Relaxed structures: Mg2C

In Mg2C, one Mg atom in 16 was replaced by Ga or Ag. All runs used one cell of 24 atoms, in which the atoms and the lattice relaxed.

Ga substituting for Mg in Mg2C (Fm-3m), 1 in 16, relaxed in r2SCAN (VASP):
{"group": "F-43m", "cell": {"a": 10.792}, "sites": [["C", "16e", 0.1225, 0.1225, 0.1225], ["C", "16e", 0.1253, 0.1253, 0.6253], ["Ga", "4a", 0, 0, 0], ["Mg", "4b", 0, 0, 0.5], ["Mg", "4c", 0.25, 0.25, 0.25], ["Mg", "4d", 0.25, 0.25, 0.75], ["Mg", "24f", 0, 0, 0.2505], ["Mg", "24g", 0.0032, 0.25, 0.75]]}

Ga substituting for Mg in Mg2C (Fm-3m), 1 in 16, relaxed in PBEsol (VASP):
{"group": "F-43m", "cell": {"a": 10.808}, "sites": [["C", "16e", 0.1221, 0.1221, 0.1221], ["C", "16e", 0.1252, 0.1252, 0.6252], ["Ga", "4a", 0, 0, 0], ["Mg", "4b", 0, 0, 0.5], ["Mg", "4c", 0.25, 0.25, 0.25], ["Mg", "4d", 0.25, 0.25, 0.75], ["Mg", "24f", 0, 0, 0.2505], ["Mg", "24g", 0.0032, 0.25, 0.75]]}

Ga substituting for Mg in Mg2C (Fm-3m), 1 in 16, relaxed in HSE06 (VASP):
{"group": "F-43m", "cell": {"a": 10.788}, "sites": [["C", "16e", 0.1218, 0.1218, 0.1218], ["C", "16e", 0.1253, 0.1253, 0.6253], ["Ga", "4a", 0, 0, 0], ["Mg", "4b", 0, 0, 0.5], ["Mg", "4c", 0.25, 0.25, 0.25], ["Mg", "4d", 0.25, 0.25, 0.75], ["Mg", "24f", 0, 0, 0.2511], ["Mg", "24g", 0.0032, 0.25, 0.75]]}

Ag substituting for Mg in Mg2C (Fm-3m), 1 in 16, relaxed in r2SCAN (VASP):
{"group": "F-43m", "cell": {"a": 10.865}, "sites": [["Ag", "4a", 0, 0, 0], ["C", "16e", 0.1252, 0.1252, 0.6252], ["C", "16e", 0.1305, 0.1305, 0.1305], ["Mg", "4b", 0, 0, 0.5], ["Mg", "4c", 0.25, 0.25, 0.25], ["Mg", "4d", 0.25, 0.25, 0.75], ["Mg", "24f", 0, 0, 0.2452], ["Mg", "24g", 0.0004, 0.25, 0.25]]}

Ag substituting for Mg in Mg2C (Fm-3m), 1 in 16, relaxed in PBEsol (VASP):
{"group": "F-43m", "cell": {"a": 10.872}, "sites": [["Ag", "4a", 0, 0, 0], ["C", "16e", 0.1252, 0.1252, 0.6252], ["C", "16e", 0.1299, 0.1299, 0.1299], ["Mg", "4b", 0, 0, 0.5], ["Mg", "4c", 0.25, 0.25, 0.25], ["Mg", "4d", 0.25, 0.25, 0.75], ["Mg", "24f", 0, 0, 0.2451], ["Mg", "24g", 0.0004, 0.25, 0.25]]}

Ag substituting for Mg in Mg2C (Fm-3m), 1 in 16, relaxed in HSE06 (VASP):
{"group": "F-43m", "cell": {"a": 10.862}, "sites": [["Ag", "4a", 0, 0, 0], ["C", "16e", 0.1252, 0.1252, 0.6252], ["C", "16e", 0.1302, 0.1302, 0.1302], ["Mg", "4b", 0, 0, 0.5], ["Mg", "4c", 0.25, 0.25, 0.25], ["Mg", "4d", 0.25, 0.25, 0.75], ["Mg", "24f", 0, 0, 0.2459], ["Mg", "24g", 0.0004, 0.25, 0.25]]}
